Relaxed structures from a DFT study of Al on Zn's site next to N on O's site in InGaZnO4 (P2/m); Ga and Zn ordered in rows, on the O site with 2 Ga and 2 Zn at a mean 2.03 Å

They can include metastable forms, forms that only their symmetry keeps from distorting, and reference structures, such as a clean host or a free molecule. Many lattices were held, and may come from another functional. Learned potentials proposed many of the starting structures, and made any amorphous part.

A supercell with the defect (1 Al, 24 Ga, 24 In, 1 N, 95 O and 23 Zn atoms, charge +1, net moment 1 μB), relaxed in HSE06:
168
Lattice="-6.6269 -7.6318 8.5523 -6.6422 7.5823 -8.6074 -3.3892 -9.5682 -8.6349" pbc="T T T"
O -9.97 -1.948 -15.084
Ga -8.369 -2.915 -14.651
O -13.332 -5.79 -12.836
O -6.728 -5.76 -12.808
O -8.395 -2.904 -12.766
O -10.009 -0.108 -12.764
O -10.001 -5.763 -12.696
O -8.311 2.793 -12.672
O -11.626 -2.904 -12.644
In -11.677 -4.845 -11.677
In -8.366 -4.834 -11.652
In -10.014 -1.975 -11.563
In -6.687 -1.951 -11.64
In -8.331 0.894 -11.64
O -11.703 -6.764 -10.702
O -6.72 -3.877 -10.669
O -8.365 -6.739 -10.563
O -8.352 -1.016 -10.637
O -10.014 -3.896 -10.533
Ga -13.367 -9.605 -8.663
Zn -11.676 -6.739 -8.717
Zn -5.041 -6.736 -8.688
Zn -6.684 -3.873 -8.678
Ga -6.712 -9.573 -8.635
Ga -8.378 -6.735 -8.62
Ga -10.024 -3.887 -8.586
Zn -8.333 -1.011 -8.644
Ga -5.028 -1.004 -8.589
Ga -6.674 1.844 -8.591
Ga -8.304 4.704 -8.609
O -13.393 -7.729 -8.439
O -6.767 -7.7 -8.412
O -8.407 -4.858 -8.411
O -10.062 -2 -8.426
O -6.711 3.721 -8.382
O -9.976 -7.657 -8.316
O -11.632 -4.807 -8.307
O -4.973 -4.803 -8.299
O -6.622 -1.936 -8.292
O -8.279 0.934 -8.282
O -13.433 -9.651 -6.532
O -6.699 -9.623 -6.471
O -15.078 -6.808 -6.533
O -8.389 -6.756 -6.453
O -10.042 -3.895 -6.461
O -11.686 -1.036 -6.455
O -9.954 -9.556 -6.371
O -11.616 -6.705 -6.355
O -4.934 -6.706 -6.386
O -3.403 -3.876 -6.436
O -5.051 -1.015 -6.433
O -6.698 1.847 -6.422
O -8.341 4.746 -6.441
O -4.931 4.814 -6.356
O -13.26 -3.842 -6.342
O -6.606 -3.832 -6.342
O -8.261 -0.969 -6.34
O -9.912 1.896 -6.318
Ga -8.333 -10.522 -6.176
Ga -9.995 -7.671 -6.164
Ga -11.646 -4.82 -6.159
Zn -11.682 -10.536 -6.109
Zn -13.335 -7.697 -6.11
Zn -6.683 -7.672 -6.075
Zn -8.33 -4.816 -6.067
Ga -4.995 -4.804 -6.143
Zn -9.98 -1.958 -6.053
Ga -6.644 -1.946 -6.135
Zn -3.346 -1.935 -6.051
Ga -8.296 0.919 -6.135
Zn -5.033 -10.515 -5.967
Ga -3.365 -7.663 -6.04
Zn -4.99 0.923 -6.045
Zn -6.644 3.783 -6.047
O -8.339 -10.517 -4.231
O -10.002 -7.676 -4.223
O -11.646 -4.819 -4.218
O -5.01 -4.824 -4.202
O -6.657 -1.951 -4.194
O -13.285 -1.941 -4.196
O -8.307 0.908 -4.194
O -9.997 -13.375 -4.112
O -11.661 -10.514 -4.122
O -13.309 -7.682 -4.123
O -6.645 -7.652 -4.09
O -8.303 -4.794 -4.084
O -9.953 -1.942 -4.074
O -3.321 -1.925 -4.064
O -11.631 0.897 -4.054
O -4.962 0.936 -4.057
In -11.674 -12.437 -3.127
In -8.35 -12.423 -3.118
In -10.002 -9.576 -3.112
In -6.69 -9.56 -3.07
In -11.649 -6.727 -3.111
In -8.333 -6.712 -3.095
In -13.294 -3.874 -3.111
In -9.976 -3.861 -3.081
In -6.661 -3.85 -3.074
In -3.347 -3.843 -3.077
In -11.618 -1.01 -3.058
In -8.303 -0.996 -3.075
In -4.992 -0.987 -3.065
In -1.678 -0.97 -3.067
In -9.954 1.865 -3.095
In -6.639 1.871 -3.068
In -3.325 1.891 -3.059
In -5.026 -6.7 -3.042
O -11.705 -14.357 -2.122
O -6.713 -11.483 -2.089
O -8.363 -8.625 -2.092
O -10.008 -5.778 -2.093
O -3.37 -5.754 -2.06
O -11.656 -2.926 -2.083
O -5.013 -2.908 -2.066
O -6.662 -0.048 -2.064
O -8.343 -14.329 -1.998
O -10.004 -11.478 -1.993
O -11.649 -8.624 -1.983
O -13.295 -5.778 -1.983
O -6.672 -5.75 -1.95
O -8.311 -2.897 -1.952
O -9.952 -0.034 -1.963
O -5.036 -8.596 -1.926
O -1.676 -2.872 -1.946
O -3.315 -0.022 -1.943
Ga -8.362 -14.355 -0.061
Ga -10.012 -11.49 -0.051
Zn -6.692 -11.469 -0.103
Zn -8.333 -8.608 -0.106
Zn -9.977 -5.756 -0.11
Zn -3.344 -5.733 -0.071
Zn -11.638 -2.896 -0.099
Zn -4.981 -2.878 -0.08
Al -13.214 -0.017 -0.116
Zn -6.64 -0.026 -0.08
Ga -5.034 -8.604 0.022
Ga -6.674 -5.75 -0.005
Ga -8.319 -2.899 -0.013
O -9.938 -15.398 0.099
O -11.67 -0.881 0.137
N -1.587 -0.919 0.121
O -8.408 -12.48 0.163
O -10.044 -9.61 0.164
O -11.69 -6.752 0.171
O -5.061 -6.718 0.198
O -6.705 -3.866 0.193
O -8.376 -1.012 0.192
O -6.635 -9.535 0.303
O -8.274 -6.673 0.297
O -9.93 -3.812 0.292
O -3.263 -3.792 0.322
O -4.918 -0.932 0.314
O -8.341 -2.905 2.144
O -6.69 -5.761 2.155
O -8.256 -8.565 2.266
O -9.898 -5.708 2.263
O -4.912 -2.834 2.265
Ga -9.941 -3.824 2.437
Zn -8.331 -12.432 2.5
Ga -6.648 -9.54 2.454
Ga -8.286 -6.683 2.452
Zn -6.633 -3.822 2.536
Ga -3.297 -3.798 2.461
Zn -4.989 -6.679 2.555
O -8.273 -6.698 4.411
In -6.634 -5.718 5.542
O -6.663 -7.652 6.65
